Relaxed structures from a DFT study of CH3C(C)CH3 adsorbed on Si-terminated Mo5Si3(110)

They can include metastable forms and reference structures, such as a clean host or a free molecule. Learned potentials proposed many of the starting structures, and made any amorphous part.

A slab (C4H6Mo30Si24), relaxed in rev-vdW-DF2 with the first 21 atoms held:
64
Lattice="10.0396 0 0 -0.743 10.012 0 0 0 25" pbc="T T F"
Si 9.141 0.834 6
Si 7.344 2.503 6
Si 5.547 4.172 6
Si 3.75 5.84 6
Si 1.953 7.509 6
Si 0.156 9.178 6
Mo 6.842 0.161 7.01
Mo 1.4 1.508 7.01
Mo 3.248 3.498 7.01
Mo 7.846 4.845 7.01
Mo -0.346 6.835 7.01
Mo 4.251 8.183 7.01
Si 4.121 0.834 7.129
Si 0.527 4.172 7.129
Si 6.973 7.509 7.129
Mo 8.93 2.409 8.058
Mo 5.758 2.597 8.058
Mo 5.335 5.746 8.058
Mo 2.164 5.935 8.058
Mo 1.741 9.083 8.058
Mo 8.61 9.272 8.058
Mo 4.999 0.025 9.425
Si 0.773 0.838 9.376
Si 7.462 0.839 9.377
Mo 3.234 1.659 9.428
Mo 1.405 3.363 9.431
Si 3.87 4.175 9.376
Si 7.23 4.172 9.376
Mo -0.364 5.005 9.441
Si 0.273 7.503 9.394
Si 3.62 7.517 9.378
Mo 6.076 8.342 9.423
Mo 7.838 6.705 9.506
Mo 8.934 2.421 10.718
Mo 5.75 2.601 10.714
Mo 5.355 5.781 10.711
Mo 2.148 5.944 10.736
Mo 1.753 9.094 10.715
Mo 8.584 9.25 10.722
Mo 6.835 0.172 11.736
Mo 1.413 1.543 11.724
Mo 3.232 3.502 11.727
Mo 4.256 8.204 11.731
Si 4.126 0.843 11.832
Si 0.52 4.186 11.812
Mo 7.825 4.832 11.791
Mo -0.305 6.874 11.843
Si 6.903 7.578 11.953
Si 9.151 0.846 12.727
Si 5.513 4.171 12.737
Si 3.769 5.843 12.742
Si 0.189 9.239 12.727
Si 7.337 2.494 12.777
Si 1.991 7.534 12.799
C 7.94 6.456 13.126
C 8.531 6.724 14.346
H 9.494 4.781 14.516
H 7.712 8.731 14.554
C 9.28 5.671 15.12
C 8.21 7.955 15.149
H 0.185 6.069 15.525
H 9.102 8.377 15.637
H 8.663 5.366 15.986
H 7.517 7.657 15.958

A slab (C4H6Mo30Si24), relaxed in rev-vdW-DF2 with the first 21 atoms held:
64
Lattice="10.0396 0 0 -0.743 10.012 0 0 0 25" pbc="T T F"
Si 9.141 0.834 6
Si 7.344 2.503 6
Si 5.547 4.172 6
Si 3.75 5.84 6
Si 1.953 7.509 6
Si 0.156 9.178 6
Mo 6.842 0.161 7.01
Mo 1.4 1.508 7.01
Mo 3.248 3.498 7.01
Mo 7.846 4.845 7.01
Mo -0.346 6.835 7.01
Mo 4.251 8.183 7.01
Si 4.121 0.834 7.129
Si 0.527 4.172 7.129
Si 6.973 7.509 7.129
Mo 8.93 2.409 8.058
Mo 5.758 2.597 8.058
Mo 5.335 5.746 8.058
Mo 2.164 5.935 8.058
Mo 1.741 9.083 8.058
Mo 8.61 9.272 8.058
Mo 5.006 0.012 9.416
Si 0.777 0.824 9.383
Si 7.469 0.836 9.381
Mo 3.238 1.651 9.421
Mo 1.402 3.347 9.428
Si 3.867 4.189 9.392
Si 7.21 4.173 9.383
Mo -0.36 4.983 9.428
Mo 7.853 6.689 9.421
Si 0.297 7.504 9.392
Si 3.625 7.508 9.401
Mo 6.087 8.33 9.416
Mo 8.944 2.424 10.743
Mo 5.739 2.58 10.738
Mo 8.593 9.251 10.738
Mo 5.362 5.762 10.763
Mo 2.143 5.912 10.773
Mo 1.755 9.111 10.763
Mo 6.833 0.15 11.733
Mo 1.41 1.522 11.738
Mo 3.216 3.412 11.731
Mo 7.858 4.856 11.738
Mo -0.43 6.796 11.73
Si 4.131 0.817 11.808
Si 0.525 4.17 11.838
Si 6.954 7.518 11.808
Mo 4.281 8.214 11.807
Si 3.737 5.739 12.749
Si 1.852 7.489 12.749
Si 9.13 0.833 12.77
Si 7.343 2.492 12.77
Si 5.54 4.147 12.774
Si 0.132 9.169 12.773
C 3.416 7.284 13.748
C 4.261 8.196 14.398
H 5.964 6.834 14.531
H 2.775 9.792 14.528
H 5.166 0.253 15.039
C 5.548 7.721 15.029
H 6.312 8.513 15.04
C 3.691 9.444 15.027
H 5.341 7.451 16.082
H 3.434 9.217 16.079

A slab (C4H6Mo30Si24), relaxed in rev-vdW-DF2 with the first 21 atoms held:
64
Lattice="10.0396 0 0 -0.743 10.012 0 0 0 25" pbc="T T F"
Si 9.141 0.834 6
Si 7.344 2.503 6
Si 5.547 4.172 6
Si 3.75 5.84 6
Si 1.953 7.509 6
Si 0.156 9.178 6
Mo 6.842 0.161 7.01
Mo 1.4 1.508 7.01
Mo 3.248 3.498 7.01
Mo 7.846 4.845 7.01
Mo -0.346 6.835 7.01
Mo 4.251 8.183 7.01
Si 4.121 0.834 7.129
Si 0.527 4.172 7.129
Si 6.973 7.509 7.129
Mo 8.93 2.409 8.058
Mo 5.758 2.597 8.058
Mo 5.335 5.746 8.058
Mo 2.164 5.935 8.058
Mo 1.741 9.083 8.058
Mo 8.61 9.272 8.058
Mo 4.996 0.01 9.428
Si 0.765 0.836 9.383
Si 7.462 0.851 9.392
Mo 3.234 1.646 9.428
Mo 1.407 3.351 9.421
Si 3.891 4.167 9.392
Si 7.22 4.171 9.4
Mo -0.358 4.993 9.415
Mo 7.857 6.687 9.415
Si 0.281 7.511 9.381
Si 3.628 7.499 9.383
Mo 6.089 8.326 9.421
Mo 2.148 5.914 10.738
Mo 1.756 9.099 10.743
Mo 8.59 9.254 10.738
Mo 8.957 2.424 10.763
Mo 5.737 2.575 10.773
Mo 5.35 5.774 10.763
Mo 6.81 0.074 11.731
Mo 1.413 1.518 11.738
Mo 3.165 3.459 11.731
Mo -0.355 6.825 11.732
Mo 4.261 8.196 11.738
Si 4.12 0.832 11.839
Si 0.509 4.18 11.807
Mo 7.876 4.877 11.805
Si 6.983 7.491 11.808
Si 7.331 2.401 12.749
Si 5.448 4.152 12.749
Si 9.134 0.81 12.773
Si 3.727 5.831 12.773
Si 1.942 7.507 12.77
Si 0.155 9.167 12.77
C 7.013 3.947 13.746
C 7.863 4.856 14.393
H 9.562 3.49 14.518
H 6.381 6.456 14.528
C 9.15 4.378 15.02
H -0.123 5.167 15.029
C 7.298 6.107 15.024
H 8.032 6.926 15.031
H 8.946 4.105 16.072
H 7.046 5.882 16.077

A slab (C4H6Mo30Si24), relaxed in rev-vdW-DF2 with the first 21 atoms held:
64
Lattice="10.0396 0 0 -0.743 10.012 0 0 0 25" pbc="T T F"
Si 9.141 0.834 6
Si 7.344 2.503 6
Si 5.547 4.172 6
Si 3.75 5.84 6
Si 1.953 7.509 6
Si 0.156 9.178 6
Mo 6.842 0.161 7.01
Mo 1.4 1.508 7.01
Mo 3.248 3.498 7.01
Mo 7.846 4.845 7.01
Mo -0.346 6.835 7.01
Mo 4.251 8.183 7.01
Si 4.121 0.834 7.129
Si 0.527 4.172 7.129
Si 6.973 7.509 7.129
Mo 8.93 2.409 8.058
Mo 5.758 2.597 8.058
Mo 5.335 5.746 8.058
Mo 2.164 5.935 8.058
Mo 1.741 9.083 8.058
Mo 8.61 9.272 8.058
Mo 5.006 0.018 9.426
Si 0.771 0.835 9.379
Si 7.476 0.834 9.382
Mo 3.243 1.656 9.426
Mo 1.418 3.351 9.401
Si 3.874 4.179 9.382
Si 7.229 4.181 9.383
Si 0.269 7.498 9.404
Si 3.627 7.505 9.379
Mo 6.089 8.336 9.402
Mo -0.358 4.995 9.474
Mo 7.86 6.687 9.474
Mo 8.936 2.42 10.747
Mo 5.765 2.604 10.708
Mo 5.347 5.753 10.747
Mo 1.752 9.095 10.704
Mo 2.14 5.944 10.761
Mo 8.621 9.248 10.761
Mo 6.836 0.171 11.732
Mo 1.425 1.52 11.723
Mo 3.26 3.491 11.732
Mo 4.262 8.208 11.723
Si 4.131 0.844 11.839
Si 0.621 4.086 11.763
Si 6.882 7.595 11.764
Mo 7.851 4.851 11.901
Mo -0.302 6.88 11.935
Si 9.144 0.838 12.764
Si 7.332 2.474 12.775
Si 5.52 4.157 12.776
Si 3.754 5.843 12.764
Si 2.019 7.568 12.78
Si 0.209 9.247 12.781
C 8.669 5.717 13.414
C 9.289 6.367 14.447
H 0.903 4.949 14.587
H 7.769 7.923 14.622
C 0.391 5.711 15.19
C 8.57 7.455 15.211
H 1.127 6.46 15.522
H 9.273 8.234 15.543
H -0.016 5.222 16.093
H 8.118 7.007 16.114

A slab (C4H6Mo30Si24), relaxed in rev-vdW-DF2 with the first 21 atoms held:
64
Lattice="10.0396 0 0 -0.743 10.012 0 0 0 25" pbc="T T F"
Si 9.141 0.834 6
Si 7.344 2.503 6
Si 5.547 4.172 6
Si 3.75 5.84 6
Si 1.953 7.509 6
Si 0.156 9.178 6
Mo 6.842 0.161 7.01
Mo 1.4 1.508 7.01
Mo 3.248 3.498 7.01
Mo 7.846 4.845 7.01
Mo -0.346 6.835 7.01
Mo 4.251 8.183 7.01
Si 4.121 0.834 7.129
Si 0.527 4.172 7.129
Si 6.973 7.509 7.129
Mo 8.93 2.409 8.058
Mo 5.758 2.597 8.058
Mo 5.335 5.746 8.058
Mo 2.164 5.935 8.058
Mo 1.741 9.083 8.058
Mo 8.61 9.272 8.058
Mo 4.993 0.019 9.425
Si 0.772 0.837 9.376
Si 7.46 0.84 9.377
Mo 3.233 1.659 9.428
Mo 1.398 3.356 9.431
Si 3.869 4.173 9.376
Si 7.226 4.178 9.394
Mo -0.37 4.999 9.441
Si 0.28 7.499 9.375
Si 3.621 7.515 9.377
Mo 6.076 8.341 9.423
Mo 7.838 6.706 9.506
Mo 8.919 2.424 10.735
Mo 5.749 2.585 10.715
Mo 5.355 5.773 10.722
Mo 2.152 5.929 10.718
Mo 1.737 9.091 10.714
Mo 8.576 9.25 10.711
Mo 6.821 0.154 11.731
Mo 1.396 1.524 11.727
Mo 3.214 3.483 11.724
Mo 4.24 8.189 11.736
Si 4.113 0.829 11.832
Si 0.513 4.178 11.812
Mo 7.81 4.801 11.842
Mo -0.334 6.857 11.791
Si 6.898 7.573 11.955
Si 9.14 0.815 12.742
Si 5.488 4.133 12.727
Si 3.739 5.829 12.727
Si 0.154 9.211 12.737
Si 7.323 2.463 12.799
Si 1.961 7.516 12.777
C 8.093 6.621 13.127
C 7.873 6.01 14.347
H -0.158 5.19 14.513
H 5.812 6.678 14.559
C 8.98 5.34 15.118
C 6.624 6.238 15.153
H 8.652 4.371 15.526
H 6.271 5.315 15.639
H 9.242 5.979 15.983
H 6.87 6.95 15.963
